Relaxed structures: Pbcn V2C(110) on Fd-3m ZnAl2S4(110)

2 cells of V2C(110) on 1 of ZnAl2S4(110), with [1-10] along [1-10]; the film is strained by −0.1% and −3.2% in the plane and +1.2% along its normal. The learned potential PET-MAD placed the film on the substrate, for up to three pairs of terminations. DFT then relaxed up to 6 Å on each side of the interface, with the rest of the substrate held and the rest of the film rigid, and the same atoms of each slab alone.

The interface (24 Al, 32 C, 48 S, 64 V and 12 Zn atoms), relaxed in r2SCAN+rVV10:
180
Lattice="7.0583 0 0 0 9.9819 0 0 0 50.4" pbc="T T F"
S 7.057 0.901 7.569
S 7.054 6.536 8.051
Al 7.054 8.889 8.357
Zn 7.057 2.343 9.38
S 1.841 3.848 9.556
S 5.213 3.845 9.556
S 1.697 8.528 9.838
S 5.356 8.527 9.836
Al 1.514 6.059 9.855
Al 5.539 6.056 9.854
Zn 3.528 9.706 10.215
Al 3.527 3.751 11.179
S 3.527 6.124 11.191
S 0 1.146 11.563
S 3.529 1.405 11.6
S 7.056 6.344 11.565
Al 0 8.763 11.601
Al 1.746 1.295 13.233
Al 5.314 1.297 13.233
S 1.934 3.66 13.193
S 5.12 3.66 13.193
Zn 3.529 7.4 13.18
S 1.674 8.834 13.273
S 5.381 8.836 13.273
Zn 7.057 4.832 13.364
S 0 1.156 14.865
S 3.529 1.339 14.865
Al 3.529 3.743 14.995
Al 0 8.734 14.995
S 3.529 6.147 15.125
S 0 6.33 15.125
Zn 3.529 0 16.76
Zn 0 2.495 16.76
S 1.894 3.835 16.76
S 5.164 3.835 16.76
Al 1.765 6.239 16.76
Al 5.294 6.239 16.76
S 1.635 8.642 16.76
S 5.423 8.642 16.76
S 3.529 6.147 18.394
S 0 6.33 18.394
Al 3.529 3.743 18.524
Al 0 8.734 18.524
S 0 1.156 18.654
S 3.529 1.339 18.654
Al 1.765 1.248 20.289
Al 5.294 1.248 20.289
S 1.894 3.651 20.289
S 5.164 3.651 20.289
Zn 0 4.991 20.289
Zn 3.529 7.486 20.289
S 1.635 8.826 20.289
S 5.423 8.826 20.289
S 0 1.156 21.923
S 3.529 1.339 21.923
Al 3.529 3.743 22.053
Al 0 8.734 22.053
S 3.529 6.147 22.183
S 0 6.33 22.183
Zn 3.527 0.02 23.825
Zn 7.028 2.538 23.789
S 1.889 3.808 23.835
S 5.131 3.82 23.842
Al 1.766 6.209 23.821
Al 5.319 6.224 23.818
S 1.646 8.639 23.842
S 5.425 8.648 23.828
S 3.562 6.128 25.351
S 0.047 6.32 25.529
Al 0.017 8.686 25.614
S 6.994 1.131 25.663
Al 3.477 3.704 25.671
S 3.373 1.325 25.775
Zn 3.436 7.982 26.7
Al 5.225 1.088 27.129
S 5.352 3.546 27.227
S 1.823 3.701 27.404
S 5.47 8.7 27.356
Al 1.432 1.462 27.469
S 1.573 9.019 27.465
Zn 6.999 5.707 27.893
S 3.038 6.443 28.413
Al 4.558 4.908 28.921
S 4.255 0.782 29.213
V 5.688 2.72 29.624
V 1.842 4.752 29.574
V 5.275 7.475 29.628
V 1.713 9.917 29.69
V 6.45 0.372 30.447
V 3.042 2.134 30.519
V 6.614 5.363 30.483
V 3.059 6.974 30.607
C 5.776 8.645 31.201
C 2.26 8.67 31.191
V 4.01 9.559 31.231
V 0.504 2.729 31.281
C 2.21 3.746 31.254
V 0.491 7.797 31.297
C 5.867 3.695 31.359
V 4.045 4.5 31.392
V 1.587 0.294 32.241
C 6.86 1.127 32.249
C 3.347 1.214 32.236
V 5.141 2.081 32.323
V 1.642 5.335 32.322
C 3.387 6.184 32.342
C 6.913 6.176 32.272
V 5.157 7.053 32.285
V 2.564 2.875 33.103
V 2.626 7.894 33.121
V 6.097 9.473 33.104
V 6.191 4.536 33.154
V 3.799 0.35 34.008
V 0.27 2.027 34.03
V 0.294 7.046 34.034
V 3.825 5.306 34.059
V 4.826 2.792 34.874
C 3.074 3.668 34.922
C 6.614 3.669 34.942
V 1.301 4.565 34.891
V 4.824 7.795 34.886
C 3.076 8.682 34.927
C 6.602 8.676 34.921
V 1.294 9.559 34.875
C 0.629 1.19 35.825
C 4.162 1.184 35.832
C 0.629 6.18 35.825
C 4.162 6.175 35.832
V 5.937 0.303 35.889
V 2.406 2.065 35.885
V 5.937 5.294 35.889
V 2.406 7.056 35.885
V 6.961 2.811 36.727
V 3.418 4.548 36.724
V 6.961 7.801 36.727
V 3.418 9.539 36.724
V 1.099 0.328 37.621
V 4.62 2.067 37.618
V 1.099 5.319 37.621
V 4.62 7.058 37.618
V 2.106 2.809 38.462
C 0.358 3.698 38.498
C 3.886 3.681 38.5
V 5.636 4.569 38.459
V 2.106 7.8 38.462
C 0.358 8.688 38.498
C 3.886 8.672 38.5
V 5.636 9.56 38.459
V 3.228 0.3 39.447
C 1.462 1.202 39.41
C 4.991 1.185 39.406
V 6.757 2.087 39.446
V 3.228 5.291 39.447
C 1.462 6.193 39.41
C 4.991 6.176 39.406
V 6.757 7.078 39.446
V 4.253 2.802 40.285
V 0.726 4.573 40.284
V 4.253 7.793 40.285
V 0.726 9.564 40.284
V 5.397 0.337 41.232
V 1.867 2.047 41.236
V 5.397 5.328 41.232
V 1.867 7.038 41.236
V 6.468 2.868 41.953
V 2.939 4.51 41.954
V 6.468 7.859 41.953
V 2.939 9.501 41.954
C 1.174 3.691 42.136
C 4.703 3.685 42.134
C 1.174 8.682 42.136
C 4.703 8.676 42.134
V 0.562 0.404 42.846
V 4.093 1.984 42.846
V 0.562 5.395 42.846
V 4.093 6.975 42.846
C 2.364 1.083 42.937
C 5.893 1.301 42.936
C 2.364 6.074 42.937
C 5.893 6.292 42.936

The strained slab of Pbcn V2C(110) alone (32 C and 64 V atoms), relaxed in r2SCAN+rVV10:
96
Lattice="7.0583 0 0 0 9.9819 0 0 0 26.88" pbc="T T F"
V 2.617 4.624 6.653
V 5.29 2.977 6.758
V 1.493 0.247 6.928
V 4.984 7.035 6.91
V 6.343 0.474 7.61
V 3.109 2.11 7.635
V 6.624 5.506 7.64
V 2.804 6.994 7.643
C 5.614 8.699 8.123
V 0.443 2.754 8.243
C 2.129 8.768 8.203
C 2.203 3.725 8.352
C 5.839 3.832 8.393
V 4.016 4.687 8.405
V 0.35 7.949 8.39
V 3.891 9.621 8.372
V 1.511 0.401 9.314
V 5.036 7.12 9.308
C 6.769 1.238 9.38
C 3.315 1.269 9.395
V 5.079 2.22 9.391
V 1.546 5.34 9.38
C 3.244 6.296 9.424
C 6.844 6.287 9.386
V 2.519 2.925 10.203
V 6.082 4.612 10.228
V 2.483 7.997 10.19
V 6.007 9.517 10.163
V 3.729 0.413 11.118
V 0.187 2.125 11.116
V 3.711 5.399 11.137
V 0.2 7.123 11.115
V 4.747 2.883 11.97
C 2.99 3.753 12.012
C 6.528 3.762 12.022
V 1.218 4.652 11.969
V 4.729 7.873 11.974
C 2.978 8.755 12.006
C 6.505 8.76 11.998
V 1.198 9.64 11.96
C 0.541 1.272 12.91
C 4.074 1.266 12.916
C 0.541 6.263 12.91
C 4.074 6.257 12.916
V 5.849 0.385 12.973
V 2.318 2.147 12.969
V 5.849 5.376 12.973
V 2.318 7.138 12.969
V 6.873 2.893 13.812
V 3.33 4.63 13.808
V 6.873 7.883 13.812
V 3.33 9.621 13.808
V 1.011 0.41 14.705
V 4.532 2.149 14.702
V 1.011 5.401 14.705
V 4.532 7.14 14.702
V 2.018 2.891 15.546
V 5.548 4.651 15.543
V 2.018 7.882 15.546
V 5.548 9.642 15.543
C 0.27 3.78 15.582
C 3.798 3.764 15.584
C 0.27 8.771 15.582
C 3.798 8.755 15.584
V 3.14 0.383 16.531
C 1.374 1.284 16.494
C 4.903 1.268 16.49
V 6.669 2.169 16.53
V 3.14 5.374 16.531
C 1.374 6.275 16.494
C 4.903 6.259 16.49
V 6.669 7.16 16.53
V 4.165 2.884 17.369
V 0.637 4.655 17.368
V 4.165 7.875 17.369
V 0.637 9.646 17.368
V 5.309 0.419 18.316
V 1.779 2.13 18.32
V 5.309 5.41 18.316
V 1.779 7.121 18.32
V 6.38 2.95 19.037
V 2.851 4.592 19.038
V 6.38 7.941 19.037
V 2.851 9.583 19.038
C 1.086 3.773 19.22
C 4.615 3.767 19.218
C 1.086 8.764 19.22
C 4.615 8.758 19.218
V 0.474 0.486 19.931
V 4.005 2.066 19.93
V 0.474 5.477 19.931
V 4.005 7.057 19.93
C 2.276 1.165 20.022
C 5.805 1.384 20.02
C 2.276 6.156 20.022
C 5.805 6.375 20.02

The interface (24 Al, 32 C, 48 S, 64 V and 12 Zn atoms), relaxed in r2SCAN+rVV10:
180
Lattice="7.0583 0 0 0 9.9819 0 0 0 50.4" pbc="T T F"
S 7.057 0.901 7.547
S 7.054 6.536 8.029
Al 7.054 8.889 8.335
Zn 7.057 2.343 9.358
S 1.841 3.848 9.534
S 5.213 3.845 9.534
Al 1.514 6.059 9.833
Al 5.539 6.056 9.832
S 1.697 8.528 9.816
S 5.356 8.527 9.814
Zn 3.528 9.706 10.194
Al 3.527 3.751 11.157
S 3.527 6.124 11.169
S 0 1.146 11.541
S 7.056 6.344 11.543
S 3.529 1.405 11.579
Al 0 8.763 11.579
Al 1.746 1.295 13.212
Al 5.314 1.297 13.211
S 1.934 3.66 13.171
S 5.12 3.66 13.171
Zn 3.529 7.4 13.158
Zn 7.057 4.832 13.342
S 1.674 8.834 13.251
S 5.381 8.836 13.251
S 0 1.156 14.843
S 3.529 1.339 14.843
Al 3.529 3.743 14.973
Al 0 8.734 14.973
S 3.529 6.147 15.103
S 0 6.33 15.103
Zn 3.529 0 16.738
Zn 0 2.495 16.738
S 1.894 3.835 16.738
S 5.164 3.835 16.738
Al 1.765 6.239 16.738
Al 5.294 6.239 16.738
S 1.635 8.642 16.738
S 5.423 8.642 16.738
S 3.529 6.147 18.372
S 0 6.33 18.372
Al 3.529 3.743 18.502
Al 0 8.734 18.502
S 0 1.156 18.632
S 3.529 1.339 18.632
Al 1.765 1.248 20.267
Al 5.294 1.248 20.267
S 1.894 3.651 20.267
S 5.164 3.651 20.267
Zn 0 4.991 20.267
Zn 3.529 7.486 20.267
S 1.635 8.826 20.267
S 5.423 8.826 20.267
S 0 1.156 21.902
S 3.529 1.339 21.902
Al 3.529 3.743 22.031
Al 0 8.734 22.031
S 3.529 6.147 22.161
S 0 6.33 22.161
Zn 7.025 2.531 23.755
S 1.893 3.797 23.782
S 5.15 3.844 23.804
Al 1.749 6.213 23.802
Al 5.307 6.253 23.805
S 1.623 8.636 23.822
S 5.418 8.652 23.807
Zn 3.511 9.981 23.796
S 3.527 6.126 25.366
S 7.052 6.294 25.494
S 6.979 1.15 25.625
Al 3.519 3.705 25.56
Al 7.032 8.659 25.611
S 3.602 1.32 25.74
Zn 3.359 7.846 26.852
Al 1.698 1.335 27.084
S 1.796 3.736 27.225
Al 5.458 0.963 27.408
S 5.265 3.622 27.352
S 5.411 8.621 27.394
S 1.505 8.985 27.368
Zn 6.725 5.477 27.819
Al 3.573 4.202 28.716
S 3.289 6.482 28.778
S 3.234 1.224 29.071
V 1.23 0.365 29.688
V 5.17 2.164 29.737
V 5.374 7.295 29.712
V 1.426 5.292 29.798
C 0.698 8.593 30.407
C 0.745 3.642 30.467
C 4.381 3.767 30.535
C 4.349 8.736 30.508
V 6.125 4.659 30.606
V 2.562 7.849 30.577
V 2.554 2.841 30.683
V 6.097 9.597 30.743
V 3.626 0.354 31.365
C 1.807 1.191 31.52
C 5.37 1.273 31.507
V 0.119 2.127 31.54
V 3.68 5.343 31.505
C 1.892 6.206 31.505
C 5.397 6.271 31.474
V 0.153 7.1 31.564
V 1.127 9.538 32.348
V 4.648 2.892 32.396
V 1.146 4.574 32.386
V 4.657 7.898 32.385
V 5.84 0.405 33.265
V 2.329 2.109 33.264
V 5.866 5.395 33.264
V 2.342 7.102 33.254
V 6.88 2.864 34.117
V 3.357 4.641 34.102
V 6.875 7.866 34.116
V 3.337 9.625 34.098
C 1.608 3.744 34.171
C 5.133 3.755 34.16
C 1.598 8.734 34.159
C 5.118 8.747 34.163
V 0.93 0.37 35.121
C 2.68 1.257 35.057
C 6.213 1.251 35.063
V 4.458 2.132 35.117
V 0.93 5.361 35.121
C 2.68 6.248 35.057
C 6.213 6.242 35.063
V 4.458 7.123 35.117
V 1.954 2.878 35.959
V 5.47 4.615 35.956
V 1.954 7.869 35.959
V 5.47 9.606 35.956
V 6.672 2.134 36.85
V 6.672 7.125 36.85
V 3.15 0.395 36.853
V 3.15 5.386 36.853
V 4.168 2.877 37.693
C 2.414 3.758 37.746
V 0.637 4.639 37.687
V 4.168 7.867 37.693
C 2.414 8.749 37.746
V 0.637 9.63 37.687
C 5.945 3.754 37.751
C 5.945 8.745 37.751
C 3.514 1.257 38.639
C 7.042 1.266 38.634
C 3.514 6.248 38.639
C 7.042 6.257 38.634
V 5.29 0.379 38.676
V 1.761 2.143 38.676
V 5.29 5.37 38.676
V 1.761 7.134 38.676
V 6.317 2.896 39.528
V 2.785 4.614 39.526
V 6.317 7.887 39.528
V 2.785 9.605 39.526
V 0.402 0.445 40.428
V 3.929 2.074 40.433
V 0.402 5.436 40.428
V 3.929 7.065 40.433
C 3.199 3.741 41.268
C 6.73 3.772 41.267
C 3.199 8.732 41.268
C 6.73 8.764 41.267
V 1.425 2.896 41.375
V 4.954 4.616 41.37
V 1.425 7.887 41.375
V 4.954 9.607 41.37
V 2.527 0.428 42.124
V 6.055 2.099 42.121
V 2.527 5.419 42.124
V 6.055 7.09 42.121
C 4.318 1.213 42.421
C 0.783 1.301 42.414
C 4.318 6.204 42.421
C 0.783 6.292 42.414
V 3.611 2.891 42.947
V 0.069 4.624 42.947
V 3.611 7.882 42.947
V 0.069 9.614 42.947

The strained slab of Pbcn V2C(110) alone (32 C and 64 V atoms), relaxed in r2SCAN+rVV10:
96
Lattice="7.0583 0 0 0 9.9819 0 0 0 26.88" pbc="T T F"
V 1.622 0.312 6.881
V 5.151 2.083 6.882
V 1.622 5.303 6.881
V 5.151 7.074 6.881
C 0.848 3.632 7.343
C 4.377 3.754 7.343
C 0.848 8.623 7.343
C 4.377 8.745 7.343
V 2.633 2.841 7.726
V 6.162 4.545 7.726
V 2.633 7.832 7.726
V 6.162 9.536 7.726
V 3.682 0.287 8.478
V 0.153 2.108 8.479
V 3.682 5.278 8.478
V 0.153 7.099 8.479
C 1.907 1.191 8.566
C 5.436 1.203 8.567
C 1.907 6.182 8.566
C 5.436 6.194 8.567
V 4.687 2.881 9.395
V 1.156 4.505 9.396
V 4.687 7.872 9.395
V 1.156 9.495 9.396
V 5.819 0.347 10.308
V 2.289 2.05 10.306
V 5.819 5.338 10.308
V 2.289 7.041 10.306
V 6.84 2.811 11.143
V 3.311 4.577 11.14
V 6.84 7.802 11.143
V 3.311 9.568 11.14
C 1.561 3.69 11.201
C 5.088 3.694 11.198
C 1.561 8.681 11.201
C 5.088 8.685 11.198
C 2.648 1.201 12.094
C 6.181 1.195 12.1
C 2.648 6.192 12.094
C 6.181 6.186 12.1
V 0.898 0.314 12.158
V 4.426 2.076 12.154
V 0.898 5.305 12.158
V 4.426 7.067 12.154
V 1.922 2.822 12.996
V 5.438 4.56 12.992
V 1.922 7.813 12.996
V 5.438 9.55 12.992
V 3.118 0.339 13.89
V 6.64 2.078 13.886
V 3.118 5.33 13.89
V 6.64 7.069 13.886
V 4.136 2.821 14.73
V 0.605 4.583 14.723
V 4.136 7.812 14.73
V 0.605 9.574 14.723
C 2.382 3.702 14.783
C 5.913 3.698 14.787
C 2.382 8.693 14.783
C 5.913 8.689 14.787
V 5.258 0.324 15.712
C 3.482 1.201 15.676
C 7.011 1.21 15.671
V 1.729 2.087 15.712
V 5.258 5.314 15.712
C 3.482 6.192 15.676
C 7.011 6.201 15.671
V 1.729 7.078 15.712
V 6.286 2.841 16.565
V 2.753 4.558 16.563
V 6.286 7.832 16.565
V 2.753 9.549 16.563
V 0.371 0.39 17.464
V 3.897 2.018 17.469
V 0.371 5.38 17.464
V 3.897 7.009 17.469
C 3.167 3.685 18.305
C 6.698 3.717 18.304
C 3.167 8.676 18.305
C 6.698 8.708 18.304
V 1.393 2.84 18.412
V 4.922 4.56 18.406
V 1.393 7.831 18.412
V 4.922 9.551 18.406
V 2.495 0.372 19.161
V 6.024 2.043 19.158
V 2.495 5.363 19.161
V 6.024 7.034 19.158
C 0.752 1.246 19.451
C 4.286 1.157 19.458
C 4.286 6.148 19.458
C 0.752 6.236 19.451
V 3.579 2.835 19.983
V 0.037 4.568 19.984
V 3.579 7.826 19.983
V 0.037 9.559 19.984
